Relaxed crystal structures

Dy4AsS3 (Pm-3m), relaxed in r2SCAN:
{"group": "Pm-3m", "cell": {"a": 5.584}, "sites": [["Dy", "1a", 0, 0, 0], ["Dy", "3c", 0, 0.5, 0.5], ["As", "1b", 0.5, 0.5, 0.5], ["S", "3d", 0.5, 0, 0]]}

Tm4BS3 (Cmmm), relaxed in r2SCAN:
{"group": "Cmmm", "cell": {"a": 7.706, "b": 10.805, "c": 3.791}, "sites": [["Tm", "4g", 0.2747, 0, 0], ["Tm", "4j", 0, 0.2666, 0.5], ["B", "2c", 0.5, 0, 0.5], ["S", "2d", 0, 0, 0.5], ["S", "4e", 0.25, 0.25, 0]]}

Tm4BS3 (R-3m), relaxed in r2SCAN:
{"group": "R-3m", "cell": {"a": 3.777, "c": 38.189}, "sites": [["Tm", "6c", 0, 0, 0.1256], ["Tm", "6c", 0, 0, 0.3695], ["B", "3a", 0, 0, 0], ["S", "6c", 0, 0, 0.2495], ["S", "3b", 0, 0, 0.5]]}

Tm4BS3 (R-3m), relaxed in PBEsol:
{"group": "R-3m", "cell": {"a": 3.738, "c": 37.586}, "sites": [["Tm", "6c", 0, 0, 0.1249], ["Tm", "6c", 0, 0, 0.3701], ["B", "3a", 0, 0, 0], ["S", "6c", 0, 0, 0.2504], ["S", "3b", 0, 0, 0.5]]}

Sc4NS3 (Cmmm), relaxed in r2SCAN:
{"group": "Cmmm", "cell": {"a": 7.242, "b": 10.123, "c": 3.519}, "sites": [["Sc", "4g", 0.288, 0, 0], ["Sc", "4j", 0, 0.2765, 0.5], ["N", "2c", 0.5, 0, 0.5], ["S", "2d", 0, 0, 0.5], ["S", "4e", 0.25, 0.25, 0]]}
